Relaxed surfaces of Ni17Ta4Te4 (P4mm)

Miller indices refer to the conventional cell with roughly a = 5.2 Å, c = 13.4 Å. A slab's termination, or an adsorbate's site, needn't be the most stable one. Unless it was free, the lattice is the bulk crystal's, which may come from another functional.

A (001) slab (17 Ni, 4 Ta and 4 Te atoms), relaxed in r2SCAN with the first 12 atoms held:
25
Lattice="5.1654 0 0 0 5.1654 0 0 0 25.8876" pbc="T T F"
Ni 0 0 10.945
Ni 2.583 2.583 10.938
Ta 2.583 0 11.009
Ta 0 2.583 11.009
Ni 1.291 1.291 12.811
Ni 3.874 1.291 12.811
Ni 1.291 3.874 12.811
Ni 3.874 3.874 12.811
Ta 0 0 14.625
Ta 2.583 2.583 14.638
Ni 2.583 0 14.678
Ni 0 2.583 14.678
Te 0 0 7.464
Te 2.583 2.583 7.466
Ni 1.291 1.291 9.197
Ni 3.874 1.291 9.197
Ni 1.291 3.874 9.197
Ni 3.874 3.874 9.197
Ni 1.298 1.298 16.433
Ni 3.867 1.298 16.433
Ni 1.298 3.867 16.433
Ni 3.867 3.867 16.433
Ni 0 0 18.227
Te 2.583 0 18.267
Te 0 2.583 18.267

A (103) slab (68 Ni, 16 Ta and 16 Te atoms), relaxed in r2SCAN with the first 62 atoms held:
100
Lattice="5.1654 0 0 0 20.5639 0 0 0 31.6499" pbc="T T F"
Ni 1.287 12.235 11.656
Ni 3.878 12.235 11.656
Ni 0 3.766 11.763
Ta 2.583 3.807 11.811
Te 0 14.39 12.156
Ni 1.291 5.965 12.32
Ni 3.874 5.965 12.32
Te 0 18.139 12.524
Ta 2.583 8.139 12.847
Ni 0 8.166 12.878
Ni 1.288 20.255 12.99
Ni 3.877 20.255 12.99
Ni 1.287 10.295 13.348
Ni 3.878 10.295 13.348
Ni 2.583 1.815 13.455
Ta 0 1.861 13.508
Te 2.583 12.444 13.854
Ni 1.291 4.019 14.017
Ni 3.874 4.019 14.017
Ni 0 12.583 14.013
Te 2.583 16.21 14.241
Ta 0 6.185 14.536
Ni 2.583 6.22 14.576
Ni 1.288 18.313 14.683
Ni 3.877 18.313 14.683
Ni 1.287 8.343 15.051
Ni 3.878 8.343 15.051
Ni 0 20.437 15.158
Ta 2.583 20.479 15.206
Te 0 10.498 15.551
Ni 1.291 2.072 15.716
Ni 3.874 2.072 15.716
Te 0 14.247 15.92
Ta 2.583 4.246 16.243
Ni 0 4.273 16.274
Ni 1.288 16.362 16.386
Ni 3.877 16.362 16.386
Ni 1.287 6.403 16.744
Ni 3.878 6.403 16.744
Ta 0 18.533 16.904
Ni 2.583 18.486 16.851
Te 2.583 8.552 17.249
Ni 1.291 0.127 17.413
Ni 3.874 0.127 17.413
Ni 0 8.691 17.409
Te 2.583 12.317 17.637
Ta 0 2.292 17.932
Ni 2.583 2.327 17.971
Ni 1.288 14.421 18.079
Ni 3.877 14.421 18.079
Ni 1.287 4.45 18.447
Ni 3.878 4.45 18.447
Ni 0 16.544 18.554
Ta 2.583 16.586 18.602
Te 0 6.605 18.947
Ni 1.291 18.744 19.111
Ni 3.874 18.744 19.111
Te 0 10.354 19.316
Ta 2.583 0.354 19.638
Ni 0 0.381 19.669
Ni 1.288 12.47 19.781
Ni 3.877 12.47 19.781
Te 2.583 3.775 7.327
Ni 1.257 5.766 7.928
Ni 3.908 5.766 7.928
Ni 0 7.809 8.492
Ta 2.583 7.74 8.578
Te 0 1.564 9.132
Ni 1.287 9.818 9.1
Ni 3.879 9.818 9.1
Ni 1.3 3.668 9.572
Ni 3.866 3.668 9.572
Ta 0 5.82 10.071
Ni 2.583 5.751 10.12
Ni 1.294 7.909 10.723
Ni 3.871 7.909 10.723
Te 2.583 20.111 10.841
Ta 0 10.133 11.189
Ni 2.583 10.172 11.155
Ni 1.291 1.654 11.278
Ni 3.874 1.654 11.278
Ni 1.304 2.464 20.176
Ni 3.862 2.464 20.176
Ni 2.583 14.514 20.22
Ta 0 14.556 20.397
Ni 0 4.569 20.689
Te 2.583 4.655 20.673
Ni 1.285 16.772 20.71
Ni 3.88 16.772 20.71
Ta 0 18.93 21.306
Ni 2.583 18.964 21.301
Ni 1.306 0.513 21.853
Ni 3.859 0.513 21.853
Te 0 2.563 22.423
Ta 2.583 15.498 22.408
Ni 0 15.728 22.557
Ni 1.312 17.626 23.065
Ni 3.854 17.626 23.065
Ni 0 19.691 23.596
Te 2.583 19.764 23.83

A (211) slab (85 Ni, 20 Ta and 20 Te atoms), relaxed in r2SCAN with the first 50 atoms held:
125
Lattice="11.5502 0 0 -4.6201 13.714 0 0 0 26.031" pbc="T T F"
Ni 4.042 0.878 10.866
Ni 9.818 0.878 10.867
Ta 0 2.752 11.132
Ni 5.775 2.822 11.12
Ni -2.31 8.949 11.245
Te 3.465 9.157 11.209
Ni 1.734 4.64 11.391
Ni 7.512 4.641 11.396
Ni -0.583 11.022 11.474
Ni 5.196 11.023 11.481
Te 9.24 6.454 11.671
Ni 6.93 12.849 11.75
Ta 1.155 12.889 11.743
Ni 1.733 1.073 12.004
Ni 7.508 1.073 12.005
Ta 3.465 2.946 12.27
Ni 9.24 3.009 12.26
Te 6.93 9.352 12.347
Ni -0.582 4.835 12.532
Ni 5.196 4.836 12.538
Ni -2.886 11.216 12.609
Ni 2.893 11.217 12.616
Te 1.155 6.624 12.814
Ni -1.155 13.043 12.888
Ta 4.62 13.096 12.88
Ni 5.197 1.267 13.144
Ni 10.972 1.267 13.143
Ta 6.93 3.141 13.409
Ni 1.155 3.211 13.397
Ni 4.62 9.338 13.522
Te -1.155 9.546 13.486
Ni 2.892 5.03 13.673
Ni 8.664 5.029 13.668
Ni 0.576 11.413 13.758
Ni 6.347 11.411 13.751
Te 4.62 6.844 13.948
Ni 2.31 13.238 14.027
Ta -3.465 13.278 14.02
Ni 2.888 1.462 14.282
Ni 8.663 1.462 14.281
Ta 10.395 3.335 14.547
Ni 4.62 3.398 14.537
Te 2.31 9.741 14.625
Ni 0.576 5.225 14.815
Ni 6.348 5.224 14.809
Ni -1.727 11.607 14.893
Ni 4.044 11.605 14.886
Te 8.085 7.013 15.091
Ni 5.775 13.432 15.165
Ta 0 13.485 15.157
Te -0.759 3.837 6.897
Te 2.909 10.002 7.023
Ni 4.591 12.101 7.376
Ni 5.135 0.237 7.677
Ni 10.798 0.345 7.654
Ni 6.893 2.034 7.81
Ta 1.175 1.945 7.852
Te 7.31 10.411 7.906
Ni 8.546 3.786 7.995
Ni 2.85 3.822 8.06
Ni 0.669 10.677 8.057
Ni -3.391 12.684 8.235
Ta 2.333 12.44 8.421
Ni 2.96 0.545 8.71
Ni 8.662 0.458 8.7
Ta 4.706 2.366 8.858
Ni 10.394 2.354 8.919
Ni 6.398 4.162 9.024
Ni 0.564 4.162 9.076
Ni 2.146 8.607 9.07
Ni -1.843 10.85 9.052
Te 2.235 6.043 9.165
Ni 3.985 10.627 9.27
Ta 5.848 12.445 9.44
Ni -0.043 12.501 9.499
Te -0.255 9.081 9.746
Ni 0.555 0.713 9.829
Ni 6.353 0.677 9.847
Ni 2.318 2.58 10.019
Ta 8.07 2.551 9.989
Ni 9.822 4.398 10.245
Ni 4.022 4.453 10.205
Te 5.827 6.148 10.351
Ni 1.692 10.842 10.36
Ni 7.578 10.793 10.382
Ta -2.317 12.709 10.594
Ni 3.48 12.671 10.648
Ni 6.339 1.649 15.334
Ni 0.562 1.634 15.369
Ni 8.077 3.595 15.63
Ta 2.309 3.542 15.679
Ni -1.7 5.395 15.941
Te 5.751 10.065 15.923
Ni 4.043 5.367 15.969
Ni 1.708 11.793 16.029
Ni -0.042 9.795 16.057
Ni 7.501 11.845 16.11
Ni -2.304 13.657 16.244
Ta 3.487 13.668 16.264
Ni 4.053 1.85 16.412
Ni 9.836 1.868 16.444
Te 0.203 7.265 16.385
Ta 5.755 3.606 16.85
Ni -0.015 3.657 16.839
Ni 7.502 5.545 17.053
Ni -2.118 7.74 17.129
Ni 1.656 5.408 17.174
Te -2.361 10.283 17.229
Ni -0.591 12.128 17.254
Ni 5.189 12.113 17.26
Ni 5.797 0.217 17.413
Ta 11.42 0.253 17.386
Ni 1.766 1.905 17.536
Ni 7.552 2.05 17.504
Ta 9.224 3.839 17.81
Ni 3.462 3.724 17.916
Ni 5.292 5.598 18.028
Ni -0.633 5.634 18.134
Ta 3.619 0.609 18.336
Te 1.213 10.831 18.321
Ni 3.01 12.458 18.288
Ni -2.823 12.634 18.279
Ni 9.172 0.528 18.423
Te 3.096 5.814 19.129
Te 8.687 6.333 19.144

A (213) slab (85 Ni, 20 Ta and 20 Te atoms), relaxed in r2SCAN with the first 57 atoms held:
125
Lattice="11.5502 0 0 -2.31 15.1909 0 0 0 27.7621" pbc="T T F"
Ni -0.576 9.281 11.561
Ni 5.202 9.284 11.567
Ni 0.576 1.261 11.79
Ni 6.347 1.258 11.784
Ni 3.465 7.465 11.848
Ta 9.24 7.402 11.881
Te 8.085 14.59 12.089
Ni 1.732 5.535 12.189
Ni 7.507 5.535 12.189
Ni 2.31 14.402 12.186
Te -1.155 11.601 12.324
Ni 5.775 3.61 12.527
Ta 0 3.657 12.503
Ni 2.886 9.812 12.597
Ni 8.658 9.809 12.592
Ni 4.044 1.783 12.808
Ni 9.823 1.786 12.815
Ta 1.155 7.929 12.908
Ni 6.93 7.986 12.879
Te 0 15.117 13.117
Ni -0.577 6.062 13.216
Ni 5.198 6.062 13.217
Te 2.31 12.15 13.34
Ta 3.465 4.173 13.536
Ni 9.24 4.137 13.555
Ni 0.582 10.338 13.622
Ni 6.354 10.335 13.617
Ni 1.727 2.312 13.839
Ni 7.506 2.315 13.846
Ni -1.155 8.519 13.904
Ta 4.62 8.456 13.936
Te 5.775 0.453 14.145
Ni 0 0.265 14.242
Ni 2.887 6.589 14.245
Ni 8.662 6.589 14.244
Te 5.775 12.654 14.38
Ni 1.155 4.664 14.582
Ta 6.93 4.711 14.558
Ni 4.038 10.863 14.647
Ni 9.816 10.866 14.653
Ni 5.203 2.84 14.87
Ni 10.974 2.837 14.864
Ni 2.31 9.04 14.935
Ta 8.085 8.983 14.964
Te 9.24 0.98 15.173
Ni 0.578 7.116 15.272
Ni 6.353 7.116 15.272
Te 9.24 13.204 15.396
Ni 4.62 5.191 15.61
Ta 10.395 5.227 15.592
Ni 1.734 11.389 15.673
Ni 7.512 11.391 15.678
Ni 2.886 3.369 15.901
Ni 8.657 3.366 15.895
Ta 0 9.51 15.992
Ni 5.775 9.573 15.959
Te 1.155 1.507 16.201
Ni 8.609 6.718 7.607
Te 7.986 9.106 7.934
Ta 6.83 5.065 8.003
Ni 5.03 3.431 8.285
Ni 6.282 7.412 8.462
Ni 3.36 1.655 8.566
Ni 0.524 7.475 8.611
Ni 4.585 5.733 8.855
Ta 10.43 5.661 8.917
Te -0.011 9.856 9.123
Ni 2.878 3.945 9.222
Ni 8.617 4.01 9.216
Ni 4.074 8.066 9.438
Ni 6.934 2.102 9.51
Ni 9.788 8.078 9.455
Ta 1.144 2.135 9.566
Ni 10.91 0.482 9.844
Ta 2.355 6.303 9.821
Ni 8.092 6.291 9.881
Te 3.505 10.381 10.123
Ni 0.606 4.492 10.2
Ni 6.33 4.473 10.263
Ni 10.338 2.666 10.405
Te 4.251 14.425 10.368
Ta 4.622 2.519 10.483
Ni 1.737 8.694 10.499
Ni 7.5 8.677 10.475
Ni 2.845 0.785 10.797
Ni 8.644 0.751 10.786
Ta 5.742 6.855 10.829
Ni -0.014 6.903 10.862
Ni 4.044 4.972 11.249
Ni 9.839 5.025 11.217
Te 6.888 11.091 11.241
Ni 2.302 3.105 11.545
Ta 8.083 3.083 11.496
Ni 5.997 13.355 11.875
Ni 4.052 7.644 16.174
Ni 9.833 7.584 16.22
Ni 6.939 1.259 16.445
Ta 2.343 5.78 16.633
Ni 8.065 5.768 16.577
Ni -0.616 11.859 16.648
Ni 5.18 11.89 16.649
Ni 0.575 3.896 16.868
Ni 6.343 3.959 16.955
Ni 9.25 9.9 16.963
Ta 3.464 10.052 16.976
Ni 7.478 8.064 17.228
Ni 1.799 8.199 17.155
Te 4.626 2.111 17.28
Ni 0.019 6.229 17.553
Ni 2.897 12.399 17.55
Ta 5.602 6.414 17.669
Te 4.662 14.099 17.652
Ni 4.044 4.43 17.916
Ni 1.167 10.506 17.934
Ni 9.827 4.538 17.972
Ni -0.357 8.523 18.218
Te 8.097 2.803 18.403
Ta 9.27 6.98 18.48
Ni 3.757 7.957 18.487
Te 0.675 12.854 18.458
Ni 1.81 4.786 18.779
Ni 7.51 5.26 18.807
Ni 1.546 7.172 19.226
Te -0.326 5.473 19.999
Te 3.806 5.936 19.99

A (213) slab (85 Ni, 20 Ta and 20 Te atoms), relaxed in r2SCAN with the first 52 atoms held:
125
Lattice="11.5502 0 0 -2.31 15.1909 0 0 0 26.4315" pbc="T T F"
Ni 4.043 5.008 11.16
Ni 9.818 5.008 11.161
Te 6.93 11.096 11.285
Ni 2.31 3.083 11.499
Ta 8.085 3.119 11.48
Ni -0.576 9.281 11.561
Ni 5.202 9.284 11.567
Ni 0.576 1.261 11.79
Ni 6.347 1.258 11.784
Ni 3.465 7.465 11.848
Ta 9.24 7.402 11.881
Te 8.085 14.59 12.089
Ni 1.732 5.535 12.189
Ni 7.507 5.535 12.189
Ni 2.31 14.402 12.186
Te -1.155 11.601 12.324
Ni 5.775 3.61 12.527
Ta 0 3.657 12.503
Ni 2.886 9.812 12.597
Ni 8.658 9.809 12.592
Ni 4.044 1.783 12.808
Ni 9.823 1.786 12.815
Ta 1.155 7.929 12.908
Ni 6.93 7.986 12.879
Te 0 15.117 13.117
Ni -0.577 6.062 13.216
Ni 5.198 6.062 13.217
Te 2.31 12.15 13.34
Ta 3.465 4.173 13.536
Ni 9.24 4.137 13.555
Ni 0.582 10.338 13.622
Ni 6.354 10.335 13.617
Ni 1.727 2.312 13.839
Ni 7.506 2.315 13.846
Ni -1.155 8.519 13.904
Ta 4.62 8.456 13.936
Te 5.775 0.453 14.145
Ni 0 0.265 14.242
Ni 2.887 6.589 14.245
Ni 8.662 6.589 14.244
Te 5.775 12.654 14.38
Ni 1.155 4.664 14.582
Ta 6.93 4.711 14.558
Ni 4.038 10.863 14.647
Ni 9.816 10.866 14.653
Ni 5.203 2.84 14.87
Ni 10.974 2.837 14.864
Ni 2.31 9.04 14.935
Ta 8.085 8.983 14.964
Te 9.24 0.98 15.173
Ni 0.578 7.116 15.272
Ni 6.353 7.116 15.272
Ni 8.615 6.735 7.602
Te 7.985 9.123 7.947
Ta 6.837 5.062 7.987
Ni 5.013 3.414 8.244
Ni 6.284 7.415 8.449
Ni 3.341 1.601 8.538
Ni 0.521 7.53 8.602
Te 8.928 13.329 8.571
Ni 4.588 5.734 8.822
Ta 10.454 5.694 8.895
Te -0.036 9.946 9.098
Ni -0.733 14.842 9.102
Ni 2.851 3.947 9.181
Ni 8.638 4.021 9.206
Ni 4.061 8.064 9.429
Ta 1.146 2.077 9.518
Ni 6.917 2.15 9.463
Ni 9.797 8.106 9.459
Ni 5.104 0.341 9.665
Ni 10.88 0.348 9.759
Ta 2.334 6.313 9.807
Ni 8.097 6.317 9.871
Ni -0.783 12.191 9.866
Te 1.262 13.603 9.851
Te 3.518 10.388 10.108
Ni 0.596 4.489 10.19
Ni 6.336 4.5 10.246
Ni 7.051 13.368 10.233
Ni 10.389 2.653 10.41
Te 4.716 14.304 10.447
Ta 4.611 2.609 10.466
Ni 1.724 8.721 10.501
Ni 7.509 8.712 10.475
Ni 8.734 0.849 10.72
Ni 2.89 0.734 10.813
Ta 5.744 6.873 10.818
Ni -0.013 6.91 10.856
Ni 4.634 5.208 15.576
Ta 10.422 5.228 15.605
Ni 7.467 11.336 15.689
Ni 1.741 11.358 15.679
Te 9.206 13.128 15.703
Ni 2.886 3.386 15.923
Ni 8.648 3.37 15.936
Ta -0.004 9.518 15.976
Ni 5.785 9.527 16.013
Ni 9.83 7.598 16.193
Te 1.121 1.654 16.313
Ni 4.04 7.626 16.266
Ni 6.927 1.251 16.422
Ta 2.293 5.776 16.616
Ni 8.074 5.773 16.567
Ni 5.176 11.867 16.627
Ni -0.552 11.823 16.71
Ni 6.375 3.954 16.949
Ta 3.445 10.008 16.943
Ni 0.561 4.01 16.966
Ni 9.235 9.939 16.956
Ni 7.533 8.08 17.222
Ni 1.751 8.155 17.241
Te 4.625 2.148 17.331
Ta 5.738 6.374 17.542
Ni 0.024 6.325 17.605
Ni 2.915 12.352 17.572
Te 4.654 14.076 17.617
Ni 4.107 4.553 17.817
Ni 9.872 4.611 17.948
Ni 1.198 10.475 17.935
Ni -0.428 8.615 18.188
Te 8.18 2.844 18.439
Ta 9.307 6.961 18.445
Te 0.72 12.795 18.549
Ni 7.556 5.25 18.813

A (203) slab (85 Ni, 20 Ta and 20 Te atoms), relaxed in r2SCAN with the first 58 atoms held:
125
Lattice="5.1654 0 0 0 31.1622 0 0 0 28.1523" pbc="T T F"
Ta 0 13.3 11.713
Ni 2.583 13.346 11.739
Ni 0 28.927 11.739
Ta 2.583 28.892 11.719
Ni 1.291 11.084 11.931
Ni 3.874 11.084 11.931
Ni 1.291 26.665 11.931
Ni 3.874 26.665 11.931
Ni 2.583 8.816 12.12
Ni 0 24.404 12.124
Ta 0 8.878 12.155
Ta 2.583 24.459 12.155
Ni 1.288 6.657 12.375
Ni 3.877 6.657 12.375
Ni 1.288 22.242 12.369
Ni 3.877 22.242 12.369
Te 0 4.506 12.626
Te 2.583 20.109 12.639
Te 0 0.843 13.503
Te 2.583 16.424 13.503
Ni 0 16.607 13.609
Ni 1.287 14.227 13.729
Ni 3.878 14.227 13.729
Ni 1.287 29.805 13.735
Ni 3.878 29.805 13.735
Ta 2.583 12.026 13.96
Ni 0 12.062 13.98
Ta 0 27.597 13.954
Ni 2.583 27.643 13.98
Ni 1.291 9.799 14.172
Ni 3.874 9.799 14.172
Ni 1.291 25.381 14.171
Ni 3.874 25.381 14.171
Ni 0 7.539 14.364
Ta 2.583 7.594 14.396
Ni 2.583 23.113 14.361
Ta 0 23.175 14.396
Ni 1.288 5.376 14.61
Ni 3.877 5.376 14.61
Ni 1.288 20.954 14.616
Ni 3.877 20.954 14.616
Te 2.583 3.244 14.88
Te 0 18.803 14.867
Te 0 15.139 15.744
Te 2.583 30.721 15.744
Ni 0 30.904 15.849
Ni 1.287 12.939 15.976
Ni 3.878 12.939 15.976
Ni 1.287 28.524 15.969
Ni 3.878 28.524 15.969
Ta 0 10.731 16.194
Ni 2.583 10.777 16.221
Ta 2.583 26.323 16.2
Ni 0 26.358 16.221
Ni 1.291 8.515 16.412
Ni 3.874 8.515 16.412
Ni 1.291 24.096 16.413
Ni 3.874 24.096 16.413
Ni 1.283 29.24 7.626
Ni 3.883 29.24 7.626
Ni 0 27.136 7.719
Ni 1.259 25.02 7.843
Ni 3.907 25.02 7.843
Ta 2.583 27.105 7.812
Te 2.583 22.94 7.93
Te 0 3.005 8.673
Ni 1.319 1.012 9.152
Ni 3.847 1.012 9.152
Ta 0 30.124 9.539
Ni 2.583 30.133 9.484
Ni 1.3 12.335 9.839
Ni 3.866 12.335 9.839
Ni 1.297 27.92 9.796
Ni 3.868 27.92 9.796
Ni 0 10.209 9.939
Ni 2.583 25.712 9.918
Ta 0 25.75 9.857
Ta 2.583 10.17 10.005
Ni 1.247 8.094 10.124
Ni 3.918 8.094 10.124
Ni 1.304 23.569 10.089
Ni 3.861 23.569 10.089
Te 2.583 6.013 10.226
Te 0 21.451 10.36
Te 2.583 2.12 11.027
Te 0 17.399 11.064
Ni 0 2.357 11.189
Ni 1.317 15.413 11.537
Ni 3.848 15.413 11.537
Ni 1.297 31.113 11.509
Ni 3.869 31.113 11.509
Ta 0 6.336 16.563
Ni 2.583 6.273 16.556
Ni 0 21.823 16.621
Ta 2.583 21.861 16.597
Ni 1.264 4.148 16.77
Ni 3.902 4.148 16.77
Ni 1.271 19.663 16.847
Ni 3.895 19.663 16.847
Te 2.583 17.561 17.184
Te 0 2.087 17.381
Ni 0 14.234 18.121
Te 0 29.307 18.08
Ni 1.263 11.577 18.206
Ni 3.903 11.577 18.206
Te 2.583 13.695 18.196
Ni 1.308 27.202 18.224
Ni 3.858 27.202 18.224
Ni 0 9.492 18.305
Ta 2.583 9.507 18.257
Ta 0 24.993 18.42
Ni 2.583 25.023 18.406
Ni 1.293 22.76 18.552
Ni 3.872 22.76 18.552
Ni 2.583 20.483 18.814
Ta 0 20.583 18.995
Ni 1.284 18.412 19.102
Ni 3.881 18.412 19.102
Te 0 16.364 19.641
Ni 0 26.47 20.33
Ni 1.312 24.344 20.505
Ni 3.853 24.344 20.505
Te 2.583 26.616 20.523
Ta 2.583 22.113 20.576
Ni 0 22.392 20.643

A (210) slab (85 Ni, 20 Ta and 20 Te atoms), relaxed in r2SCAN with the first 50 atoms held:
125
Lattice="11.5502 0 0 0 13.518 0 0 0 25.878" pbc="T T F"
Ni 5.197 0.003 10.921
Ni 10.972 0.003 10.92
Ni 5.196 3.622 10.925
Ni 10.968 3.622 10.919
Ni 5.196 9.899 10.926
Ni 10.967 9.899 10.919
Ta 6.93 1.805 11.498
Ni 1.155 1.876 11.498
Te 1.155 5.339 11.498
Te 6.93 8.106 11.498
Ta 1.155 11.694 11.498
Ni 6.93 11.653 11.498
Ni 2.888 0.003 12.076
Ni 8.663 0.003 12.075
Ni 2.892 3.622 12.077
Ni 8.664 3.622 12.071
Ni 2.893 9.899 12.077
Ni 8.664 9.899 12.07
Ta 10.395 1.805 12.653
Ni 4.62 1.868 12.653
Te 4.62 5.364 12.653
Ni 4.62 7.894 12.653
Te 10.395 8.106 12.653
Ta 4.62 11.706 12.653
Ni 10.395 11.653 12.653
Ni 0.577 0.003 13.231
Ni 6.352 0.003 13.23
Ni 0.576 3.622 13.235
Ni 6.348 3.622 13.229
Ni 0.576 9.899 13.236
Ni 6.347 9.899 13.229
Ta 2.31 1.805 13.808
Ni 8.085 1.876 13.808
Te 8.085 5.339 13.808
Te 2.31 8.106 13.808
Ni 2.31 11.653 13.808
Ta 8.085 11.694 13.808
Ni 4.043 0.003 14.385
Ni 9.818 0.003 14.386
Ni 4.044 3.622 14.381
Ni 9.822 3.622 14.387
Ni 4.044 9.899 14.38
Ni 9.823 9.899 14.387
Ta 5.775 1.805 14.963
Ni 0 1.868 14.963
Te 0 5.364 14.963
Ni 0 7.894 14.963
Te 5.775 8.106 14.963
Ta 0 11.706 14.963
Ni 5.775 11.653 14.963
Ni 10.57 1.634 7.03
Ni 4.757 11.833 7.052
Te 0.71 3.602 7.201
Te 6.454 9.855 7.26
Ni 6.281 2.87 7.405
Ni 6.256 0.206 7.594
Ni 0.503 10.405 7.558
Ni 0.454 13.249 7.599
Ni 2.129 1.59 7.999
Ta 8.242 1.636 8.062
Ta 2.423 11.837 8.082
Ni 7.984 11.801 8.074
Ni 3.984 3.063 8.401
Ni 9.917 3.493 8.551
Ni 4.109 10.004 8.605
Ni 9.743 10.084 8.644
Ni 4.021 0.092 8.656
Te 5.595 4.917 8.699
Ni 9.807 13.419 8.68
Te 11.469 8.274 8.894
Ta 0.003 1.701 9.221
Ta 5.786 11.796 9.226
Ni 5.785 1.748 9.317
Ni 11.521 11.732 9.307
Ni 7.543 3.546 9.607
Ni 1.722 3.581 9.667
Ni 1.77 9.944 9.678
Ni 7.485 9.872 9.728
Ni 7.534 0.021 9.846
Ni 1.75 13.479 9.853
Te 9.231 5.339 10.117
Te 3.47 8.129 10.208
Ni 9.283 7.954 10.264
Ta 3.423 1.817 10.352
Ni 9.243 1.841 10.377
Ni 3.467 11.685 10.373
Ta 9.203 11.676 10.354
Ni 1.122 7.92 11.368
Ni 7.5 0.014 15.446
Ni 7.539 9.913 15.524
Ni 1.743 13.503 15.455
Ni 1.71 3.551 15.58
Ni 7.444 3.671 15.594
Ni 1.668 9.895 15.571
Ni 3.463 1.831 16.112
Ta 9.227 1.887 16.086
Ta 3.493 11.626 16.089
Ni 9.241 11.675 16.088
Te 9.353 8.181 16.327
Te 3.421 5.196 16.387
Ni 10.936 0.033 16.525
Ni 5.223 13.495 16.561
Ni 5.271 9.886 16.675
Ni 11.002 3.567 16.75
Ni 10.973 10.046 16.837
Ni 5.188 3.533 16.865
Ni 7.016 7.843 17.183
Ta 6.965 11.841 17.232
Ta 1.141 1.557 17.299
Ni 6.89 1.729 17.279
Ni 1.016 11.964 17.329
Ni 8.69 0.044 17.637
Te 7.006 5.224 17.613
Ni 3.017 13.399 17.719
Te 1.35 8.789 17.807
Ni 2.837 3.283 17.947
Ni 8.65 3.375 17.869
Ni 8.659 10.095 17.859
Ta 4.65 1.575 18.235
Ni 2.716 10.763 18.187
Ni 10.366 1.656 18.328
Ta 10.347 11.995 18.255
Ni 4.814 11.769 18.35
Te 6.368 9.642 18.977
Te 0.419 3.476 19.165

A (100) slab (34 Ni, 8 Ta and 8 Te atoms), relaxed in r2SCAN with the first 25 atoms held:
50
Lattice="5.1654 0 0 0 13.518 0 0 0 23.9391" pbc="T T F"
Ta 0 1.812 10.033
Ni 2.583 1.865 10.033
Te 2.583 5.412 10.033
Ni 0 5.624 10.033
Te 0 8.154 10.033
Ni 0 11.65 10.033
Ta 2.583 11.713 10.033
Ni 1.287 3.619 11.32
Ni 3.878 3.619 11.32
Ni 1.288 9.896 11.321
Ni 3.877 9.896 11.321
Ni 1.291 13.515 11.324
Ni 3.874 13.515 11.324
Ta 2.583 1.824 12.615
Ni 0 1.865 12.615
Te 0 5.412 12.615
Te 2.583 8.18 12.615
Ni 2.583 11.642 12.615
Ta 0 11.713 12.615
Ni 1.287 3.619 13.911
Ni 3.878 3.619 13.911
Ni 1.288 9.896 13.91
Ni 3.877 9.896 13.91
Ni 1.291 13.515 13.907
Ni 3.874 13.515 13.907
Te 0 3.833 6.544
Te 2.583 9.665 6.55
Ni 0 1.66 7.538
Ni 2.583 11.847 7.54
Ta 2.583 1.764 7.611
Ta 0 11.788 7.61
Ni 1.273 9.956 8.731
Ni 3.893 9.956 8.731
Ni 1.293 0.005 8.797
Ni 3.872 0.005 8.797
Ni 1.293 3.596 8.762
Ni 3.872 3.596 8.762
Ta 2.583 11.712 15.141
Ta 0 1.796 15.151
Ni 2.583 1.796 15.215
Ni 0 5.577 15.249
Ni 0 11.732 15.177
Te 2.583 5.345 15.517
Te 0 8.245 15.51
Ni 1.295 13.502 16.331
Ni 3.87 13.502 16.331
Ni 1.254 3.45 16.402
Ni 3.911 3.45 16.402
Ni 1.286 10.159 16.46
Ni 3.88 10.159 16.46

A (102) slab (51 Ni, 12 Ta and 12 Te atoms), relaxed in r2SCAN with the first 43 atoms held:
75
Lattice="5.1654 0 0 0 17.0136 0 0 0 29.6363" pbc="T T F"
Ta 2.583 6.17 11.648
Ni 1.291 8.386 11.716
Ni 3.874 8.386 11.716
Ta 2.583 10.621 11.799
Ni 0 10.654 11.824
Ni 1.287 12.834 11.86
Ni 3.878 12.834 11.86
Te 2.583 15.041 11.926
Ni 0 15.209 12.054
Te 0 0.206 13.591
Ni 1.288 2.372 13.625
Ni 3.877 2.372 13.625
Ni 2.583 4.546 13.657
Ta 0 4.602 13.7
Ni 1.291 6.818 13.768
Ni 3.874 6.818 13.768
Ta 0 9.044 13.844
Ni 2.583 9.086 13.876
Ni 1.287 11.261 13.918
Ni 3.878 11.261 13.918
Te 0 13.473 13.978
Ni 1.288 0.808 15.672
Ni 3.877 0.808 15.672
Ni 0 2.983 15.713
Te 2.583 15.671 15.658
Ta 2.583 3.034 15.752
Ni 1.291 5.249 15.82
Ni 3.874 5.249 15.82
Ni 0 7.517 15.928
Ta 2.583 7.485 15.903
Ni 1.287 9.698 15.964
Ni 3.878 9.698 15.964
Te 2.583 11.904 16.03
Ni 0 12.073 16.159
Te 0 14.083 17.695
Ni 1.288 16.249 17.729
Ni 3.877 16.249 17.729
Ni 2.583 1.409 17.761
Ta 0 1.465 17.804
Ni 1.291 3.682 17.872
Ni 3.874 3.682 17.872
Ta 0 5.907 17.948
Ni 2.583 5.949 17.98
Te 2.583 5.227 7.254
Ni 1.261 7.296 7.442
Ni 3.905 7.296 7.442
Ni 0 9.393 7.582
Ta 2.583 9.365 7.661
Ni 1.248 11.551 7.699
Ni 3.917 11.551 7.699
Ni 0 13.685 7.819
Ta 2.583 13.643 7.895
Te 0 3.444 9.469
Ni 1.304 5.58 9.478
Ni 3.861 5.58 9.478
Ta 0 7.788 9.531
Ni 2.583 7.736 9.594
Ni 1.292 9.956 9.736
Ni 3.874 9.956 9.736
Ta 0 12.222 9.743
Ni 2.583 12.19 9.785
Ni 1.277 14.382 9.826
Ni 3.888 14.382 9.826
Te 2.583 1.817 11.542
Ni 1.29 3.965 11.555
Ni 3.876 3.965 11.555
Ni 0 6.133 11.597
Ni 1.286 8.127 18.015
Ni 3.88 8.127 18.015
Te 0 10.232 18.172
Ni 1.361 5.007 19.887
Ni 3.804 5.007 19.887
Ni 0 7.093 20.124
Te 2.583 7.363 20.114
Te 0 5.169 21.891
